Relaxed structures: amorphous Zn46In26Si15Mg13 oxide

A learned potential made each cell by melting and quenching, and DFT then relaxed it at 0 K.

A cell of the glass, with its volume free (In12Mg6O59Si7Zn21), relaxed in r2SCAN+rVV10:
105
Lattice="10.8086 0 0 0 10.8086 0 0 0 10.8086" pbc="T T T"
In 10.132 1.673 0.088
O 7.475 10.746 0.327
Zn 1.094 4.617 0.55
In 1.703 10.176 0.597
Zn 4.199 1.935 0.695
O 8.123 2.48 0.815
O 10.52 10.621 0.927
Zn 9.283 6.316 0.987
O 0.784 2.74 1.067
In 3.76 7.408 1.104
In 8.915 9.389 1.372
Si 7.356 1.141 1.453
O 2.381 5.911 1.503
O 5.335 8.767 1.474
Zn 6.144 5.685 1.575
O 2.987 0.499 1.79
O 5.828 1.423 1.84
O 2.211 8.623 2.04
O 3.534 3.17 2.127
Zn 0.899 7.153 2.185
O 10.725 5.309 2.253
O 9.969 7.877 2.305
O 7.931 5.952 2.362
Zn 8.001 3.993 2.521
O 8.208 0.602 2.731
In 1.826 2.011 2.795
O 5.055 6.847 2.838
O 7.439 8.841 2.833
O 6.147 4.222 2.986
Zn 2.867 4.805 3.007
Si 5.87 8.302 3.128
Zn 3.254 9.898 3.16
O 9.501 3.169 3.295
In 5.035 2.577 3.522
Si 10.627 4.346 3.542
Zn 8.562 7.338 3.733
O 0.501 0.807 3.823
O 5.098 9.59 3.832
O 1.304 3.821 3.905
Zn 9.506 1.272 4.105
Mg 7.048 10.405 4.096
Mg 5.727 5.711 4.396
O 3.828 5.128 4.642
O 3.338 1.956 4.665
O 6.538 7.543 4.669
O 6.166 1.314 4.755
O 9.971 5.119 4.832
O 2.711 10.13 5.05
O 9.645 7.864 5.302
O 8.657 10.338 5.368
Zn 1.197 0.573 5.541
Zn 8.563 3.966 5.477
In 4.457 0.31 5.648
O 1.873 6.839 5.627
O 6.84 4.795 5.72
O 8.898 2.128 5.827
Mg 10.775 6.435 5.923
Si 3.204 5.881 5.952
Zn 2.136 8.672 6.085
Si 9.55 9.231 6.16
Zn 7.269 0.909 6.323
Zn 2.744 2.824 6.347
O 6.065 10.056 6.422
O 4.36 6.833 6.547
O 0.295 9.738 6.506
In 6.06 8.063 6.78
O 2.611 4.69 6.937
O 1.105 1.678 7.176
O 4.064 1.61 7.332
Si 6.86 4.926 7.345
O 8.954 8.901 7.669
In 9.277 2.145 7.849
O 8.26 4.151 7.761
O 10.541 6.102 7.805
O 6.974 6.479 7.846
O 3.006 9.29 7.789
O 5.537 4.225 7.981
O 7.261 1.335 8.216
Mg 0.545 10.628 8.31
Zn 1.42 5.443 8.465
Zn 3.341 0.342 8.598
Zn 5.52 2.161 8.621
Zn 7.875 10.257 8.827
Zn 1.488 2.513 9.021
O 2.809 6.769 9.008
O 6.387 8.873 9.024
O 9.663 0.46 9.073
In 10.075 7.69 9.138
Si 2.587 8.361 9.064
Mg 9.497 4.897 9.166
O 10.372 3.145 9.313
O 1.006 8.817 9.345
In 4.203 4.956 9.46
O 1.724 0.663 9.676
O 2.288 4.134 9.665
Mg 6.971 7.069 9.777
O 4.66 0.767 9.946
O 5.194 3.299 10.379
O 7.953 5.324 10.354
O 10.708 5.983 10.409
O 3.377 8.957 10.37
Zn 6.986 3.758 10.541
O 8.605 8.021 10.552
In 5.511 9.869 10.601
O 5.251 6.296 10.735

A cell of the glass, with its volume free (In12Mg6O56Si6Zn20), relaxed in r2SCAN+rVV10:
100
Lattice="10.751 0 0 0 10.751 0 0 0 10.751" pbc="T T T"
In 8.437 8.064 0.228
O 10.424 8.802 0.172
O 4.785 10.534 0.28
O 7.547 1.872 0.376
In 4.431 8.399 0.545
O 1.78 10.642 0.497
In 9.565 2.446 0.804
In 0.709 6.942 0.797
Zn 6.722 0.127 0.905
O 0.906 2.643 0.948
Zn 3.541 5.164 0.86
O 5.407 3.122 1.108
O 5.018 6.474 1.281
O 9.408 6.415 1.397
Mg 3.31 0.108 1.625
O 9.499 0.641 1.908
O 1.924 5.662 1.883
In 0.234 10.033 1.902
O 7.399 8.133 2.147
O 9.701 3.947 2.315
O 3.349 3.738 2.441
Si 4.658 2.781 2.504
O 4.048 9.204 2.452
Si 9.023 5.414 2.604
O 4.299 1.243 2.749
In 1.151 3.724 2.672
O 0.674 8.117 2.699
O 7.431 5.202 2.836
Mg 6.101 6.66 2.889
O 6.833 10.691 2.855
Zn 2.477 8.532 3.142
O 1.871 10.679 3.28
Si 7.306 9.179 3.388
Zn 8.619 0.765 3.598
Zn 3.174 5.586 3.646
O 5.487 3.182 3.828
Mg 5.002 10.464 3.849
O 0.483 2.062 3.933
Zn 7.272 3.716 4.042
O 9.594 5.839 4.097
O 8.675 9.544 4.217
O 4.866 6.063 4.29
O 6.039 8.698 4.255
Zn 0.593 6.731 4.391
Si 1.551 0.963 4.507
O 1.532 4.859 4.475
O 8.434 2.276 4.729
O 2.544 7.556 4.797
O 2.726 1.782 5.248
Mg 4.582 7.787 5.266
Zn 4.457 2.564 5.354
Zn 10.158 2.676 5.429
O 0.878 0.109 5.749
O 5.607 0.976 5.742
O 3.96 9.715 5.663
O 6.994 4.152 6.027
In 8.576 5.581 5.976
O 7.437 7.217 6.049
O 10.69 7.735 6.003
Zn 8.908 8.662 5.966
Zn 5.336 5.269 6.073
In 1.691 8.997 6.056
Zn 2.131 4.273 6.208
Zn 7.201 2.149 6.397
O 4.04 3.878 6.685
Si 4.762 10.679 6.713
O 0.489 2.884 6.948
O 4.846 6.924 7.026
Zn 1.912 1.435 7.363
O 9.71 5.222 7.587
O 1.893 5.593 7.636
O 3.698 0.651 7.73
O 8.28 1.352 7.674
Zn 0.234 6.822 7.761
O 8.569 8.921 7.818
O 5.816 9.998 7.762
In 6.672 7.891 7.957
O 1.884 8.365 7.986
Mg 9.998 1.847 8.24
Mg 4.089 3.491 8.632
In 3.382 6.842 8.606
Zn 7.898 10.521 8.592
O 0.647 0.558 8.776
In 0.788 4.272 8.887
O 2.31 2.813 8.989
Zn 4.947 0.414 9.287
O 5.523 2.312 9.354
Zn 8.791 5.111 9.382
O 5.149 7.742 9.488
O 9.815 3.252 9.619
O 7.673 6.748 9.57
In 1.204 9.448 9.599
O 4.071 5.108 9.746
O 0.092 6.086 9.728
O 7.087 4.322 10.195
Zn 1.614 1.595 10.289
Zn 5.936 5.942 10.305
O 7.524 9.794 10.328
Si 6.422 2.914 10.58
O 2.476 7.849 10.552

A cell of the glass, with its volume free (In10Mg5O54Si7Zn20), relaxed in r2SCAN+rVV10:
96
Lattice="10.6047 0 0 0 10.6047 0 0 0 10.6047" pbc="T T T"
O 8.008 0.876 0.245
O 5.192 7.49 0.18
O 8.102 5.805 0.341
O 5.309 4.46 0.379
O 7.704 8.586 0.361
In 1.213 1.758 0.511
O 0.651 4.762 0.849
O 3.179 1.63 1.017
In 1.491 8.881 0.957
Zn 4.268 6.019 1.066
Mg 7.156 4.298 1.227
O 5.627 0.265 1.292
O 2.381 6.784 1.423
Zn 5.993 8.827 1.364
In 9.076 7.327 1.456
Si 7.103 0.928 1.638
O 10.133 9.262 1.783
Si 1.332 5.686 2.018
O 7.067 2.481 2.062
O 0.186 1.646 2.279
O 2.69 9.587 2.463
O 0.082 6.52 2.703
In 3.659 0.784 2.795
O 7.803 0.057 2.858
O 4.56 6.189 2.976
O 1.969 4.659 3.109
O 7.523 4.858 3.07
O 5.394 8.867 3.171
In 9.882 0.105 3.338
O 8.076 7.515 3.281
Zn 3.659 8.074 3.297
Zn 0.834 2.996 3.524
Zn 6.388 6.371 3.452
Zn 9.219 5.481 3.751
Zn 7.56 3.105 3.879
O 4.971 1.155 4.241
O 2.315 1.906 4.292
O 9.854 3.712 4.278
Zn 3.316 5.52 4.303
In 7.045 9.135 4.323
Zn 0.518 7.58 4.468
O 2.459 7.301 4.674
O 0.427 9.543 4.718
Zn 1.741 0.341 5.289
O 9.391 1.019 5.32
O 6.504 6.953 5.32
O 10.03 6.272 5.474
Si 4.74 0.372 5.629
Zn 3.236 3.068 5.563
O 7.269 2.699 5.66
O 3.423 9.986 5.716
Zn 0.014 4.437 5.942
O 4.08 4.84 5.945
O 8.404 8.88 5.879
Mg 8.306 6.96 6.049
O 6.065 10.168 5.978
Si 8.519 1.976 6.343
Zn 2.547 8.264 6.349
O 4.343 1.649 6.664
O 1.704 3.777 6.724
In 9.989 9.9 6.679
In 5.278 6.555 6.804
O 0.939 0.607 7.093
O 9.463 3.133 7.148
Zn 7.245 9.615 7.46
O 8.113 0.956 7.587
O 1.001 8.414 7.609
Zn 0.752 2.394 7.738
Mg 3.039 4.924 7.676
O 3.421 7.077 7.687
O 8.204 6.401 7.911
O 6.007 8.264 8.122
Si 4.232 1.777 8.295
Zn 8.606 4.537 8.382
Mg 9.918 7.316 8.539
O 9.01 9.141 8.476
O 4.4 3.392 8.599
O 5.606 5.604 8.628
Zn 1.73 10.203 8.602
O 2.833 1.282 8.865
O 10.359 5.345 8.852
O 5.406 0.948 9.039
Zn 1.882 7.284 9.11
Mg 7.253 1.565 9.194
Zn 4.413 8.269 9.153
O 7.079 3.503 9.294
Si 5.596 4.208 9.414
O 2.267 5.341 9.435
O 0.713 3.048 9.592
In 7.015 7.046 9.608
Si 0.834 4.668 9.827
O 2.983 9.26 9.912
O 0.634 10.601 10.217
O 0.245 7.694 10.296
In 9.3 9.869 10.411
Zn 4.122 0.323 10.503

A cell of the glass, with its volume free (In12Mg6O56Si6Zn20), relaxed in r2SCAN+rVV10:
100
Lattice="10.8043 0 0 0 10.8043 0 0 0 10.8043" pbc="T T T"
In 5.178 0.878 0.016
O 4.015 2.746 0.018
O 7.937 3.607 0.065
Mg 0.762 3.656 0.065
O 0.703 9.908 0.095
Zn 2.394 1.583 0.153
In 10.006 8.138 0.446
O 10.191 1.901 0.837
O 8.941 5.996 0.769
Zn 4.71 8.576 0.885
Zn 7.477 9.896 1.206
Zn 1.968 7.081 1.418
O 6.224 2.081 1.524
O 5.598 6.923 1.459
O 5.538 10.185 1.537
In 8.296 2.173 1.583
Zn 4.718 3.325 1.706
O 0.621 4.254 1.946
O 2.948 8.847 1.896
Zn 1.307 10.08 1.945
O 1.926 1.228 1.974
Zn 7.49 6.815 2.023
O 8.478 8.441 2.056
O 3.173 5.81 2.158
O 0.222 7.382 2.245
Mg 0.233 2.401 2.582
Si 4.707 6.143 2.598
O 7.944 0.375 2.675
Mg 10.002 5.626 2.71
O 5.391 4.69 2.82
O 4.159 2.01 3.217
In 5.986 0.889 3.307
Zn 1.848 4.805 3.334
O 10.786 10.303 3.325
Si 2.691 1.397 3.442
O 9.287 2.973 3.39
O 8.127 5.849 3.588
Zn 8.903 9.712 3.58
Zn 0.401 8.292 3.938
In 3.839 8.999 3.869
Mg 6.844 4.426 4.036
O 4.807 7.047 3.958
O 1.639 2.499 4.081
O 2.68 0.001 4.245
O 6.946 2.468 4.423
O 0.185 5.683 4.474
O 2.27 7.975 4.745
O 5.444 10.207 4.69
Si 8.549 2.471 4.774
O 7.709 8.849 4.907
O 2.825 4.902 5.085
Zn 0.284 0.258 5.185
Mg 7.441 6.913 5.187
O 9.178 1.067 5.252
O 6.311 5.328 5.668
Zn 4.459 5.791 5.685
Zn 1.594 6.327 5.69
O 10.774 9.153 5.669
Si 6.491 9.499 5.79
Zn 9.85 5.155 5.936
O 8.602 3.634 5.951
In 1.927 3.261 6.059
O 5.608 8.221 6.332
Zn 1.87 8.94 6.334
O 0.888 1.47 6.631
O 8.676 6.608 6.779
Zn 6.864 4.133 7.005
O 7.04 10.438 6.984
Zn 8.812 0.621 7.055
O 0.494 4.426 7.159
O 1.159 7.247 7.332
O 3.363 2.663 7.435
Zn 10.337 8.508 7.44
O 4.181 5.822 7.684
O 2.481 9.767 7.84
In 2.387 0.981 8.091
Zn 10.57 2.949 8.152
In 5.144 7.538 8.226
O 9.667 10.129 8.195
Si 8.359 6.848 8.366
O 5.981 3.437 8.467
O 9.06 1.903 8.557
O 7.181 7.927 8.674
In 4.016 4.019 8.922
In 0.95 5.91 8.881
Mg 7.703 9.857 8.88
O 7.904 5.449 9.071
O 9.749 7.334 9.063
Zn 7.334 2.414 9.307
O 1.037 1.9 9.545
O 6.844 0.598 9.757
O 10.233 4.523 9.77
O 2.209 4.561 9.789
In 2.325 9.072 9.808
O 4.233 8.245 9.878
O 3.352 0.207 10
In 10.136 0.502 9.997
Si 8.76 4.898 10.377
O 1.251 7.34 10.438
O 8.753 9.756 10.601

A cell of the glass, with its volume free (In12Mg6O59Si7Zn21), relaxed in r2SCAN+rVV10:
105
Lattice="10.9294 0 0 0 10.9294 0 0 0 10.9294" pbc="T T T"
O 1.377 9.47 0.341
O 1.632 4.266 0.353
O 0.196 1.969 0.54
O 8.351 1.56 0.801
O 3.186 6.836 0.795
O 9.233 9.512 0.817
Zn 8.294 5.372 0.912
O 6.383 6.131 0.876
Si 4.003 1.291 1.098
Mg 6.768 2.761 1.072
In 7.403 10.658 1.079
O 3.364 10.73 1.211
O 5.593 1.128 1.39
O 6.158 9 1.711
Si 2.007 10.013 1.753
Mg 1.314 3.021 1.903
O 10.123 5.676 1.926
In 4.595 5.63 2.006
O 3.044 2.094 2.177
O 5.289 3.681 2.166
O 8.018 3.95 2.174
Zn 2.006 6.969 2.405
O 2.744 8.9 2.772
In 9.878 9.72 2.804
O 0.896 10.619 2.768
O 0.34 7.85 3.009
O 8.298 0.059 3.089
Si 10.024 6.8 3.096
O 8.718 7.758 3.082
Zn 4.63 8.905 3.119
O 2.801 5.401 3.205
Zn 6.866 7.817 3.255
Mg 9.551 4.102 3.429
O 5.118 6.96 3.54
O 0.395 3.23 3.624
Zn 6.771 4.096 3.582
In 4.202 2.676 3.787
Zn 6.745 0.037 4.056
O 10.047 5.963 4.503
O 6.077 9.233 4.486
Mg 1.434 9.381 4.46
O 5.596 1.384 4.675
O 5.17 4.308 4.662
Zn 3.595 6.335 4.769
O 8.199 3.961 4.883
O 2.606 2.464 5.112
Si 1.109 3.127 5.081
O 10.395 9.757 5.16
O 2.191 7.63 5.314
Zn 0.736 6.375 5.569
Zn 9.968 0.572 5.723
Zn 8.398 5.719 5.826
O 2.448 10.454 5.771
O 1.145 4.52 5.908
O 0.271 2.086 6.078
Si 5.319 4.632 6.239
Zn 6.636 8.489 6.258
Zn 5.633 0.737 6.427
Mg 7.668 3.146 6.548
O 6.41 5.773 6.488
O 3.88 5.341 6.587
O 8.314 7.531 6.686
Zn 3.009 8.885 6.669
Zn 9.879 8.652 6.768
O 8.698 1.48 6.87
In 2.512 1.126 7.006
O 5.748 3.243 7.015
O 4.81 8.389 7.048
O 6.846 10.313 7.179
O 0.155 7.133 7.322
O 8.777 4.501 7.529
Mg 2.225 4.603 7.537
In 10.126 2.904 7.839
O 4.504 0.679 7.97
O 2.926 2.898 8.081
In 4.663 6.702 8.221
Zn 8.311 6.242 8.378
Si 1.197 7.387 8.533
O 1.917 8.854 8.482
O 1.162 0.913 8.628
O 2.415 6.301 8.559
Zn 5.292 9.88 8.571
In 8.306 10.915 8.563
O 9.868 9.485 8.665
O 0.607 4.071 8.789
In 4.833 2.678 8.946
O 6.581 6.714 9.13
O 9.493 1.545 9.399
O 4.45 4.9 9.422
Zn 0.668 10.207 9.397
O 4.541 8.443 9.731
In 1.68 2.501 9.881
O 0.539 7.225 10.021
O 6.932 10.027 9.977
O 6.498 3.122 10.077
Zn 6.303 4.998 10.111
O 8.993 6.46 10.271
Zn 9.734 8.285 10.408
In 10.804 5.241 10.482
Zn 2.937 5.392 10.454
O 3.627 1.937 10.586
Zn 2.867 8.45 10.562
O 9.355 3.795 10.751
In 6.316 8.025 10.783
Si 9.58 2.19 10.918

A cell of the glass, with its volume free (In12Mg6O59Si7Zn21), relaxed in r2SCAN+rVV10:
105
Lattice="10.8737 0 0 0 10.8737 0 0 0 10.8737" pbc="T T T"
O 7.083 4.801 0.015
In 5.544 6.152 0.204
O 7.958 1.961 0.333
Si 10.261 6.207 0.278
O 2.093 0.554 0.381
In 1.164 9.427 0.473
O 1.523 3.21 0.698
O 5.695 8.061 0.799
O 5.099 10.655 0.773
Zn 3.984 9.116 0.903
O 10.573 1.481 0.99
O 7.873 10.117 0.959
O 9.706 4.896 1.1
Si 1.313 1.692 1.265
O 10.398 7.424 1.338
O 2.481 8.112 1.44
Zn 8.973 8.707 1.44
Zn 4.532 3.711 1.602
In 9.104 2.655 1.873
Zn 7.689 5.498 1.922
O 10.686 9.949 2.02
Mg 6.514 0.271 2.234
O 5.6 5.335 2.197
Mg 1.313 4.575 2.34
O 7.972 7.313 2.594
O 5.259 2.014 2.682
Zn 5.993 7.916 2.745
O 1.812 1.594 2.815
O 3.181 4.172 2.977
O 8.131 4.064 3.214
Mg 10.046 6.989 3.235
O 7.935 1.365 3.306
O 10.623 3.484 3.378
O 1.041 6.252 3.432
Zn 2.305 7.786 3.388
Zn 3.564 2.189 3.508
Si 10.844 9.95 3.627
O 6.31 9.68 3.675
O 4.322 7.636 3.873
O 1.485 9.532 4.045
In 6.566 2.758 4.095
In 4.406 5.543 4.061
O 9.786 8.793 4.174
O 10.49 0.505 4.331
Si 9.398 4.143 4.293
Zn 7.865 8.703 4.387
In 0.981 2.106 4.722
O 9.552 5.693 4.707
O 5.9 4.46 5.001
Mg 8.778 1.067 5.051
Zn 5.078 9.182 5.191
O 3.055 2.122 5.362
Zn 0.69 5.996 5.404
O 9.039 3.106 5.501
O 7.045 7.388 5.49
O 0.89 4.07 5.785
O 1.953 7.536 5.802
O 3.462 5.41 6.027
Zn 1.751 9.51 5.971
O 6.373 1.897 6.096
Zn 8.62 6.6 6.324
O 3.599 10.143 6.251
O 0.582 1.6 6.746
Zn 2.636 3.688 6.713
O 6.3 10.07 6.711
In 4.408 1.204 6.775
Si 2.991 6.765 6.788
O 9.07 0.53 6.9
Zn 10.411 3.328 7.003
In 6.099 3.945 6.988
O 4.329 7.672 7.036
O 10.402 6.523 7.21
Zn 6.161 7.172 7.198
O 0.389 9.868 7.376
Si 10.585 0.487 7.54
O 7.227 5.628 7.616
O 8.394 8.566 7.608
Zn 7.522 1.367 7.732
O 4.332 3.201 7.698
Si 7.15 9.524 7.965
O 2.262 6.56 8.205
In 4.023 9.384 8.288
Zn 0.723 5.35 8.513
In 10.228 8.193 8.462
O 7.219 3.05 8.588
O 1.843 3.664 8.586
O 4.349 0.484 8.741
O 10.099 3.957 8.761
O 6.07 8.597 8.868
O 10.497 1.095 9.069
O 7.5 10.705 9.077
In 8.329 4.854 9.228
Zn 3.543 3.825 9.457
Zn 0.56 2.786 9.746
O 9.234 6.659 9.936
O 2.873 8.852 9.909
Mg 2.527 6.913 10.175
O 10.343 9.382 10.152
O 3.853 5.542 10.283
Zn 6.477 2.818 10.407
In 9.172 0.32 10.546
O 0.837 6.003 10.46
Zn 3.971 0.953 10.587
Mg 6.435 9.609 10.624
O 4.6 2.809 10.787
